Relaxed crystal structures

ThHfTiO6 (Cm), relaxed in r2SCAN:
{"group": "Cm", "cell": {"a": 10.22, "b": 3.893, "c": 7.141, "beta": 119.56}, "sites": [["Th", "2a", 0, 0, 0], ["Ti", "2a", 0.1834, 0, 0.6183], ["Hf", "2a", 0.829, 0, 0.3978], ["O", "2a", 0.0362, 0, 0.6987], ["O", "2a", 0.99, 0, 0.3155], ["O", "2a", 0.2777, 0, 0.4135], ["O", "2a", 0.73, 0, 0.6121], ["O", "2a", 0.3487, 0, 0.8937], ["O", "2a", 0.6488, 0, 0.0986]]}

ZrTiO4 (Pnc2), relaxed in PBEsol:
{"group": "Pnc2", "cell": {"a": 5.003, "b": 4.809, "c": 5.593}, "sites": [["Ti", "2a", 0, 0, 0.18], ["Zr", "2b", 0.5, 0, 0.7998], ["O", "4c", 0.1665, 0.2538, 0.3823], ["O", "4c", 0.3144, 0.7074, 0.5998]]}
